Relaxed surfaces of LaFeO3 (R-3c)

Miller indices refer to the conventional cell with roughly a = 5.6 Å, c = 13.4 Å. A slab's termination, or an adsorbate's site, needn't be the most stable one. Unless it was free, the lattice is the bulk crystal's, which may come from another functional.

A (10-14) slab (8 Fe, 8 La and 24 O atoms), relaxed in r2SCAN+U with the first 16 atoms held:
40
Lattice="5.5962 0 0 0 7.8657 0 0 0 26.3072" pbc="T T F"
La 2.798 1.772 11.772
O 5.205 1.772 11.772
Fe 0 3.739 11.772
O 0.391 5.705 11.772
La 2.798 5.705 11.772
Fe 0 7.671 11.772
O 1.594 0.06 12.961
O 4.002 3.992 12.961
O 1.204 3.436 13.347
O 4.393 7.369 13.347
La 0 1.724 14.535
O 3.189 1.724 14.535
Fe 2.798 3.69 14.535
La 0 5.656 14.535
O 2.407 5.656 14.535
Fe 2.798 7.623 14.535
O 0.954 3.698 8.065
O 4.643 7.631 8.065
La 5.523 1.837 9.024
La 0.074 5.77 9.024
O 3.039 1.824 9.05
Fe 2.585 3.749 9.052
O 2.557 5.756 9.05
Fe 3.011 7.682 9.052
O 1.196 0.042 10.09
O 4.4 3.975 10.09
O 1.639 3.559 10.705
O 3.957 7.492 10.705
O 4.437 3.869 15.602
O 1.159 7.802 15.602
O 1.602 3.454 16.217
O 3.994 7.386 16.217
La 2.872 1.659 17.283
O 5.355 1.672 17.257
Fe 5.383 3.68 17.255
O 0.241 5.605 17.257
La 2.724 5.592 17.283
Fe 0.213 7.612 17.255
O 3.752 3.73 18.243
O 1.844 7.663 18.243

A (11-20) slab (8 Fe, 8 La and 24 O atoms), relaxed in r2SCAN+U with the first 16 atoms held:
40
Lattice="5.5275 0 0 -0.1382 7.8645 0 0 0 26.4415" pbc="T T F"
O -0.104 5.898 11.431
Fe 0 0 11.822
La 2.729 1.966 11.822
Fe -0.069 3.932 11.822
La 2.66 5.898 11.822
O -0.035 1.966 12.213
O 3.879 4.207 13.025
O 1.441 7.59 13.025
O 1.115 4.207 13.416
O 4.205 7.59 13.416
O 2.729 1.966 14.229
Fe 2.764 0 14.62
La -0.035 1.966 14.62
Fe 2.695 3.932 14.62
La -0.104 5.898 14.62
O 2.66 5.898 15.011
O 0.867 3.99 8.08
O 4.453 7.806 8.08
O 2.729 1.966 8.78
La -0.034 1.965 8.92
La -0.104 5.898 9.047
Fe 2.958 0.046 9.085
Fe 2.5 3.886 9.085
O 2.661 5.898 9.241
O 1.175 0.208 10.135
O 4.284 3.723 10.136
O 3.884 0.184 10.761
O 1.575 3.749 10.761
O 1.119 0.183 15.68
O 4.338 3.748 15.681
O 3.938 0.21 16.306
O 1.52 3.724 16.306
O 5.423 5.899 17.201
Fe 0.195 0.046 17.356
Fe 5.264 3.886 17.356
La 2.66 5.899 17.394
La 2.729 1.967 17.522
O -0.034 1.966 17.661
O 3.631 3.991 18.361
O 1.69 7.807 18.361

A (12-32) slab (12 Fe, 12 La and 36 O atoms), relaxed in r2SCAN+U:
60
Lattice="7.8657 0 0 -3.7872 8.7494 0 0 0 26.2445" pbc="T T F"
O -0.797 7.737 7.414
La 2.186 0.977 8.007
O 4.359 5.344 8.356
O 3.649 2.566 8.697
O 0.42 2.932 8.804
Fe 0.171 7.141 8.822
Fe 3.914 7.002 8.944
O 2.026 6.875 9.003
La 5.983 3.998 9.307
O -3.261 8.746 9.296
La 2.222 4.329 9.582
O -0.097 8.664 9.932
O -0.444 5.82 10.065
O 5.973 1.638 10.275
Fe 0.059 1.778 10.4
Fe 4.017 1.799 10.504
O 2.011 1.867 10.839
O 4.057 6.639 10.815
O 4.295 3.732 11.06
La 2.094 8.043 11.401
La -1.889 7.95 11.455
O -0.196 3.406 11.583
O 1.981 5.141 11.874
Fe 0.013 5.293 12.103
O -0.167 0.665 12.159
Fe 3.977 5.298 12.241
O 4.168 1.236 12.423
O -1.93 5.476 12.524
O 0.31 7.205 12.694
La 1.913 2.659 13.134
La 5.953 2.71 13.11
O 3.769 6.913 13.55
O -1.858 8.642 13.721
O 3.698 4.133 13.822
Fe 3.889 0.071 14.004
Fe -0.013 0.076 14.142
O 0.167 4.704 14.085
O 5.884 0.228 14.371
O 0.196 1.963 14.661
La 1.984 6.075 14.844
La -1.899 6.168 14.789
O 3.57 1.637 15.184
O 5.854 3.502 15.406
O 0.021 7.479 15.43
Fe 3.848 3.57 15.74
Fe -0.059 3.591 15.845
O 1.892 3.731 15.969
O -3.343 8.298 16.179
O 4.176 5.454 16.312
La 5.644 1.04 16.663
La 1.883 1.371 16.937
O -0.526 5.372 16.949
O 2.053 7.243 17.242
Fe 0.165 7.117 17.301
O -0.42 2.437 17.441
Fe 3.908 6.977 17.423
O 4.216 2.803 17.547
O 3.507 0.025 17.888
La 5.68 4.392 18.238
O 4.876 6.381 18.831

A (01-18) slab (14 Fe, 14 La and 42 O atoms), relaxed in r2SCAN+U with the first 26 atoms held:
70
Lattice="5.5962 0 0 0 13.6798 0 0 0 26.5401" pbc="T T F"
Fe 0 2.205 11.681
La 0 5.625 11.681
O 2.407 5.625 11.681
Fe 0 9.045 11.681
La 0 12.465 11.681
O 3.189 12.465 11.681
O 4.393 3.656 12.365
O 1.204 10.496 12.365
O 1.594 3.016 12.587
O 4.002 9.856 12.587
La 2.798 1.047 13.27
O 5.205 1.047 13.27
Fe 2.798 4.467 13.27
O 0.391 7.887 13.27
La 2.798 7.887 13.27
Fe 2.798 11.307 13.27
O 4.002 5.917 13.954
O 1.594 12.757 13.954
O 1.204 5.278 14.175
O 4.393 12.118 14.175
La 0 3.308 14.859
O 3.189 3.308 14.859
Fe 0 6.728 14.859
La 0 10.148 14.859
O 2.407 10.148 14.859
Fe 0 13.568 14.859
O 5.106 3.173 7.564
O 0.491 10.013 7.565
La 0.066 1.269 8.58
Fe 5.548 4.566 8.615
La 5.53 8.108 8.58
Fe 0.049 11.405 8.615
O 2.346 1.404 8.694
O 3.251 8.244 8.694
O 1.163 5.957 9.028
O 4.433 12.797 9.028
O 4.033 5.317 9.452
O 1.564 12.157 9.452
Fe 2.785 6.793 9.935
Fe 2.811 13.633 9.935
O 0.425 3.383 10.095
O 5.171 10.223 10.095
La 2.822 3.317 10.156
La 2.774 10.157 10.156
O 4.096 1.356 10.728
O 1.5 8.196 10.728
O 1.248 0.753 11.057
O 4.348 7.593 11.057
O 1.248 1.341 15.483
O 4.348 8.181 15.483
O 4.096 0.737 15.812
O 1.5 7.577 15.812
La 2.774 5.617 16.384
O 5.171 5.551 16.445
O 0.425 12.391 16.445
La 2.822 12.457 16.384
Fe 2.811 2.141 16.605
Fe 2.785 8.981 16.605
O 1.564 3.617 17.088
O 4.032 10.457 17.088
O 4.433 2.976 17.512
O 1.163 9.816 17.512
O 2.346 0.69 17.846
O 3.25 7.53 17.846
Fe 0.048 4.368 17.926
Fe 5.548 11.208 17.926
La 0.066 0.825 17.961
La 5.53 7.665 17.961
O 0.49 5.76 18.976
O 5.105 12.6 18.975
